Relaxed structures: Rb2SrSnTe4

Films of Rb2SrSnTe4 with (001) faces were cut to different thicknesses. Each has the bulk's composition, and bare surfaces. Indices refer to the conventional cell of the ordered crystal (I-42m). The in-plane lattice was held at the bulk's, and all atoms relaxed.

Rb2SrSnTe4 (I-42m), relaxed in PBEsol:
{"group": "I-42m", "cell": {"a": 8.667, "c": 7.958}, "sites": [["Rb", "4c", 0, 0.5, 0], ["Sn", "2b", 0, 0, 0.5], ["Sr", "2a", 0, 0, 0], ["Te", "8i", 0.1833, 0.1833, 0.7078]]}

Rb2SrSnTe4 (I-42m), relaxed in r2SCAN:
{"group": "I-42m", "cell": {"a": 8.88, "c": 8.077}, "sites": [["Rb", "4c", 0, 0.5, 0], ["Sn", "2b", 0, 0, 0.5], ["Sr", "2a", 0, 0, 0], ["Te", "8i", 0.1785, 0.1785, 0.7057]]}

The (001) surface of Rb2SrSnTe4 (I-42m), 8.0 Å film, relaxed in HSE06:
16
Lattice="8.9226 0 0 0 8.9226 0 0 0 20.2858" pbc="T T F"
Te 7.239 1.683 6.278
Te 1.683 7.239 6.278
Sn 0 0 7.59
Rb 4.461 0 7.745
Rb 0 4.461 7.745
Sr 4.461 4.461 8.86
Te 1.635 1.635 9.339
Te 7.287 7.287 9.339
Te 6.097 2.826 10.946
Te 2.826 6.097 10.946
Sr 0 0 11.425
Rb 4.461 0 12.541
Rb 0 4.461 12.541
Sn 4.461 4.461 12.696
Te 2.778 2.778 14.008
Te 6.144 6.144 14.008

The (001) surface of Rb2SrSnTe4 (I-42m), 8.0 Å film, relaxed in PBEsol:
16
Lattice="8.6663 0 0 0 8.6663 0 0 0 20.2858" pbc="T T F"
Te 6.992 1.674 6.407
Te 1.674 6.992 6.407
Sn 0 0 7.774
Rb 4.333 0 7.942
Rb 0 4.333 7.942
Sr 4.333 4.333 8.693
Te 1.637 1.637 9.521
Te 7.029 7.029 9.521
Te 5.97 2.696 10.764
Te 2.696 5.97 10.764
Sr 0 0 11.593
Rb 4.333 0 12.343
Rb 0 4.333 12.343
Sn 4.333 4.333 12.512
Te 2.659 2.659 13.878
Te 6.007 6.007 13.878

The (001) surface of Rb2SrSnTe4 (I-42m), 8.0 Å film, relaxed in r2SCAN:
16
Lattice="8.8796 0 0 0 8.8796 0 0 0 20.2858" pbc="T T F"
Te 7.199 1.681 6.321
Te 1.681 7.199 6.321
Sn 0 0 7.661
Rb 4.44 0 7.844
Rb 0 4.44 7.844
Sr 4.44 4.44 8.777
Te 1.649 1.649 9.42
Te 7.231 7.231 9.42
Te 6.089 2.791 10.865
Te 2.791 6.089 10.865
Sr 0 0 11.509
Rb 4.44 0 12.442
Rb 0 4.44 12.442
Sn 4.44 4.44 12.625
Te 2.759 2.759 13.965
Te 6.12 6.12 13.965

The (001) surface of Rb2SrSnTe4 (I-42m), 11.9 Å film, relaxed in HSE06:
24
Lattice="8.9226 0 0 0 8.9226 0 0 0 24.2649" pbc="T T F"
Te 7.274 1.649 6.534
Te 1.649 7.274 6.534
Sn 0 0 8.002
Rb 4.461 0 8.011
Rb 0 4.461 8.011
Sr 4.461 4.461 8.317
Te 1.598 1.598 9.714
Te 7.325 7.325 9.714
Te 6.043 2.88 10.481
Te 2.88 6.043 10.481
Sr 0 0 12.132
Rb 4.461 0 12.132
Rb 0 4.461 12.132
Sn 4.461 4.461 12.132
Te 2.88 2.88 13.784
Te 6.043 6.043 13.784
Te 7.325 1.598 14.551
Te 1.598 7.325 14.551
Sr 4.461 4.461 15.948
Sn 0 0 16.263
Rb 4.461 0 16.254
Rb 0 4.461 16.254
Te 1.649 1.649 17.731
Te 7.274 7.274 17.731

The (001) surface of Rb2SrSnTe4 (I-42m), 11.9 Å film, relaxed in PBEsol:
24
Lattice="8.6663 0 0 0 8.6663 0 0 0 24.2649" pbc="T T F"
Te 7.022 1.644 6.591
Te 1.644 7.022 6.591
Sn 0 0 8.083
Rb 4.333 0 8.113
Rb 0 4.333 8.113
Sr 4.333 4.333 8.324
Te 1.61 1.61 9.783
Te 7.056 7.056 9.783
Te 5.922 2.744 10.459
Te 2.744 5.922 10.459
Sr 0 0 12.132
Rb 4.333 0 12.132
Rb 0 4.333 12.132
Sn 4.333 4.333 12.132
Te 2.744 2.744 13.806
Te 5.922 5.922 13.806
Te 7.056 1.61 14.482
Te 1.61 7.056 14.482
Sr 4.333 4.333 15.941
Sn 0 0 16.182
Rb 4.333 0 16.151
Rb 0 4.333 16.151
Te 1.644 1.644 17.673
Te 7.022 7.022 17.673

The (001) surface of Rb2SrSnTe4 (I-42m), 11.9 Å film, relaxed in r2SCAN:
24
Lattice="8.8796 0 0 0 8.8796 0 0 0 24.2649" pbc="T T F"
Te 7.23 1.649 6.517
Te 1.649 7.23 6.517
Sn 0 0 8
Rb 4.44 0 8.045
Rb 0 4.44 8.045
Sr 4.44 4.44 8.29
Te 1.608 1.608 9.722
Te 7.272 7.272 9.722
Te 6.028 2.852 10.465
Te 2.852 6.028 10.465
Sr 0 0 12.132
Rb 4.44 0 12.132
Rb 0 4.44 12.132
Sn 4.44 4.44 12.132
Te 2.852 2.852 13.799
Te 6.028 6.028 13.799
Te 7.272 1.608 14.543
Te 1.608 7.272 14.543
Sr 4.44 4.44 15.975
Rb 4.44 0 16.22
Rb 0 4.44 16.22
Sn 0 0 16.265
Te 1.649 1.649 17.748
Te 7.23 7.23 17.748

The (001) surface of Rb2SrSnTe4 (I-42m), 15.9 Å film, relaxed in HSE06:
32
Lattice="8.9226 0 0 0 8.9226 0 0 0 28.2439" pbc="T T F"
Te 7.259 1.663 6.459
Te 1.663 7.259 6.459
Sn 0 0 7.883
Rb 4.461 0 7.91
Rb 0 4.461 7.91
Sr 4.461 4.461 8.399
Te 1.622 1.622 9.574
Te 7.3 7.3 9.574
Te 6.026 2.897 10.585
Te 2.897 6.026 10.585
Sr 0 0 11.909
Rb 4.461 0 12.122
Rb 0 4.461 12.122
Sn 4.461 4.461 12.291
Te 2.887 2.887 13.918
Te 6.036 6.036 13.918
Te 7.348 1.575 14.326
Te 1.575 7.348 14.326
Sn 0 0 15.953
Rb 4.461 0 16.122
Rb 0 4.461 16.122
Sr 4.461 4.461 16.335
Te 1.565 1.565 17.658
Te 7.358 7.358 17.658
Te 6.084 2.839 18.67
Te 2.839 6.084 18.67
Sr 0 0 19.845
Rb 4.461 0 20.334
Rb 0 4.461 20.334
Sn 4.461 4.461 20.361
Te 2.798 2.798 21.785
Te 6.124 6.124 21.785

The (001) surface of Rb2SrSnTe4 (I-42m), 15.9 Å film, relaxed in PBEsol:
32
Lattice="8.6663 0 0 0 8.6663 0 0 0 28.2439" pbc="T T F"
Te 7.009 1.657 6.574
Te 1.657 7.009 6.574
Sn 0 0 8.03
Rb 4.333 0 8.082
Rb 0 4.333 8.082
Sr 4.333 4.333 8.391
Te 1.631 1.631 9.709
Te 7.035 7.035 9.709
Te 5.905 2.761 10.556
Te 2.761 5.905 10.556
Sr 0 0 11.993
Rb 4.333 0 12.152
Rb 0 4.333 12.152
Sn 4.333 4.333 12.275
Te 2.743 2.743 13.908
Te 5.923 5.923 13.908
Te 7.076 1.59 14.336
Te 1.59 7.076 14.336
Sn 0 0 15.969
Rb 4.333 0 16.091
Rb 0 4.333 16.091
Sr 4.333 4.333 16.251
Te 1.572 1.572 17.688
Te 7.094 7.094 17.688
Te 5.965 2.702 18.534
Te 2.702 5.965 18.534
Sr 0 0 19.853
Rb 4.333 0 20.162
Rb 0 4.333 20.162
Sn 4.333 4.333 20.214
Te 2.676 2.676 21.67
Te 5.99 5.99 21.67

The (001) surface of Rb2SrSnTe4 (I-42m), 15.9 Å film, relaxed in r2SCAN:
32
Lattice="8.8796 0 0 0 8.8796 0 0 0 28.2439" pbc="T T F"
Te 7.217 1.663 6.459
Te 1.663 7.217 6.459
Sn 0 0 7.903
Rb 4.44 0 7.967
Rb 0 4.44 7.967
Sr 4.44 4.44 8.348
Te 1.632 1.632 9.604
Te 7.247 7.247 9.604
Te 6.012 2.867 10.546
Te 2.867 6.012 10.546
Sr 0 0 11.933
Rb 4.44 0 12.124
Rb 0 4.44 12.124
Sn 4.44 4.44 12.263
Te 2.857 2.857 13.901
Te 6.023 6.023 13.901
Te 7.297 1.583 14.343
Te 1.583 7.297 14.343
Sn 0 0 15.981
Rb 4.44 0 16.12
Rb 0 4.44 16.12
Sr 4.44 4.44 16.311
Te 1.572 1.572 17.698
Te 7.307 7.307 17.698
Te 6.072 2.807 18.64
Te 2.807 6.072 18.64
Sr 0 0 19.896
Rb 4.44 0 20.277
Rb 0 4.44 20.277
Sn 4.44 4.44 20.341
Te 2.777 2.777 21.785
Te 6.102 6.102 21.785

The (001) surface of Rb2SrSnTe4 (I-42m), 19.9 Å film, relaxed in HSE06:
40
Lattice="8.9226 0 0 0 8.9226 0 0 0 32.223" pbc="T T F"
Te 7.263 1.66 6.442
Te 1.66 7.263 6.442
Sn 0 0 7.879
Rb 4.461 0 7.897
Rb 0 4.461 7.897
Sr 4.461 4.461 8.347
Te 1.612 1.612 9.579
Te 7.311 7.311 9.579
Te 6.035 2.888 10.524
Te 2.888 6.035 10.524
Sr 0 0 11.957
Rb 4.461 0 12.074
Rb 0 4.461 12.074
Sn 4.461 4.461 12.204
Te 2.86 2.86 13.791
Te 6.063 6.063 13.791
Te 7.37 1.552 14.411
Te 1.552 7.37 14.411
Sn 0 0 16.111
Rb 4.461 0 16.111
Rb 0 4.461 16.111
Sr 4.461 4.461 16.111
Te 1.552 1.552 17.812
Te 7.37 7.37 17.812
Te 6.063 2.86 18.432
Te 2.86 6.063 18.432
Sn 4.461 4.461 20.019
Rb 4.461 0 20.149
Rb 0 4.461 20.149
Sr 0 0 20.266
Te 2.888 2.888 21.699
Te 6.035 6.035 21.699
Te 7.311 1.612 22.644
Te 1.612 7.311 22.644
Sr 4.461 4.461 23.876
Sn 0 0 24.344
Rb 4.461 0 24.326
Rb 0 4.461 24.326
Te 1.66 1.66 25.78
Te 7.263 7.263 25.78

The (001) surface of Rb2SrSnTe4 (I-42m), 19.9 Å film, relaxed in PBEsol:
40
Lattice="8.6663 0 0 0 8.6663 0 0 0 32.223" pbc="T T F"
Te 7.01 1.657 6.575
Te 1.657 7.01 6.575
Sn 0 0 8.035
Rb 4.333 0 8.084
Rb 0 4.333 8.084
Sr 4.333 4.333 8.389
Te 1.623 1.623 9.724
Te 7.043 7.043 9.724
Te 5.913 2.753 10.544
Te 2.753 5.913 10.544
Sr 0 0 12.035
Rb 4.333 0 12.143
Rb 0 4.333 12.143
Sn 4.333 4.333 12.242
Te 2.721 2.721 13.84
Te 5.946 5.946 13.84
Te 7.098 1.568 14.418
Te 1.568 7.098 14.418
Sn 0 0 16.111
Rb 4.333 0 16.111
Rb 0 4.333 16.111
Sr 4.333 4.333 16.111
Te 1.568 1.568 17.805
Te 7.098 7.098 17.805
Te 5.946 2.721 18.383
Te 2.721 5.946 18.383
Sn 4.333 4.333 19.981
Rb 4.333 0 20.08
Rb 0 4.333 20.08
Sr 0 0 20.188
Te 2.753 2.753 21.679
Te 5.913 5.913 21.679
Te 7.043 1.623 22.499
Te 1.623 7.043 22.499
Sr 4.333 4.333 23.834
Rb 4.333 0 24.139
Rb 0 4.333 24.139
Sn 0 0 24.188
Te 1.657 1.657 25.648
Te 7.01 7.01 25.648

The (001) surface of Rb2SrSnTe4 (I-42m), 19.9 Å film, relaxed in r2SCAN:
40
Lattice="8.8796 0 0 0 8.8796 0 0 0 32.223" pbc="T T F"
Te 7.219 1.661 6.435
Te 1.661 7.219 6.435
Sn 0 0 7.887
Rb 4.44 0 7.945
Rb 0 4.44 7.945
Sr 4.44 4.44 8.307
Te 1.623 1.623 9.595
Te 7.257 7.257 9.595
Te 6.02 2.859 10.497
Te 2.859 6.02 10.497
Sr 0 0 11.96
Rb 4.44 0 12.081
Rb 0 4.44 12.081
Sn 4.44 4.44 12.191
Te 2.831 2.831 13.792
Te 6.048 6.048 13.792
Te 7.318 1.562 14.406
Te 1.562 7.318 14.406
Sn 0 0 16.111
Rb 4.44 0 16.111
Rb 0 4.44 16.111
Sr 4.44 4.44 16.111
Te 1.562 1.562 17.817
Te 7.318 7.318 17.817
Te 6.048 2.831 18.431
Te 2.831 6.048 18.431
Sn 4.44 4.44 20.032
Rb 4.44 0 20.142
Rb 0 4.44 20.142
Sr 0 0 20.263
Te 2.859 2.859 21.726
Te 6.02 6.02 21.726
Te 7.257 1.623 22.628
Te 1.623 7.257 22.628
Sr 4.44 4.44 23.916
Sn 0 0 24.336
Rb 4.44 0 24.278
Rb 0 4.44 24.278
Te 1.661 1.661 25.788
Te 7.219 7.219 25.788
